Relaxed crystal structures

Al2SiCN2 (P3m1), relaxed in r2SCAN:
{"group": "P3m1", "cell": {"a": 3.091, "c": 15.048}, "sites": [["N", "1c", "2/3", "1/3", 0], ["Al", "1b", "1/3", "2/3", 0.0411], ["N", "1b", "1/3", "2/3", 0.1655], ["Al", "1c", "2/3", "1/3", 0.2079], ["N", "1c", "2/3", "1/3", 0.3322], ["Al", "1b", "1/3", "2/3", 0.3746], ["N", "1b", "1/3", "2/3", 0.4989], ["Al", "1c", "2/3", "1/3", 0.5417], ["C", "1c", "2/3", "1/3", 0.6757], ["Si", "1b", "1/3", "2/3", 0.7123], ["C", "1b", "1/3", "2/3", 0.8429], ["Si", "1c", "2/3", "1/3", 0.879]]}

Al2SiCN2 (R3m), relaxed in r2SCAN:
{"group": "R3m", "cell": {"a": 3.088, "c": 45.305}, "sites": [["N", "3a", 0, 0, 0], ["Al", "3a", 0, 0, 0.3476], ["N", "3a", 0, 0, 0.3887], ["Al", "3a", 0, 0, 0.0697], ["N", "3a", 0, 0, 0.1109], ["Al", "3a", 0, 0, 0.4585], ["N", "3a", 0, 0, 0.4997], ["Al", "3a", 0, 0, 0.1808], ["C", "3a", 0, 0, 0.2252], ["Si", "3a", 0, 0, 0.5707], ["C", "3a", 0, 0, 0.614], ["Si", "3a", 0, 0, 0.9596]]}

B7C2N7 (R3m), relaxed in r2SCAN:
{"group": "R3m", "cell": {"a": 2.548, "c": 50.09}, "sites": [["N", "3a", 0, 0, 0], ["N", "3a", 0, 0, 0.3747], ["N", "3a", 0, 0, 0.7496], ["N", "3a", 0, 0, 0.1245], ["N", "3a", 0, 0, 0.4994], ["N", "3a", 0, 0, 0.8743], ["N", "3a", 0, 0, 0.2492], ["B", "3a", 0, 0, 0.3437], ["B", "3a", 0, 0, 0.7187], ["B", "3a", 0, 0, 0.0936], ["B", "3a", 0, 0, 0.4684], ["B", "3a", 0, 0, 0.8433], ["B", "3a", 0, 0, 0.2182], ["B", "3a", 0, 0, 0.5931], ["C", "3a", 0, 0, 0.626], ["C", "3a", 0, 0, 0.969]]}

Ti2(CN2)N2 (P-3m1), relaxed in r2SCAN:
{"group": "P-3m1", "cell": {"a": 3.298, "c": 7.783}, "sites": [["Ti", "2d", "1/3", "2/3", 0.1611], ["N", "2d", "1/3", "2/3", 0.8969], ["N", "2c", 0, 0, 0.3429], ["C", "1b", 0, 0, 0.5]]}
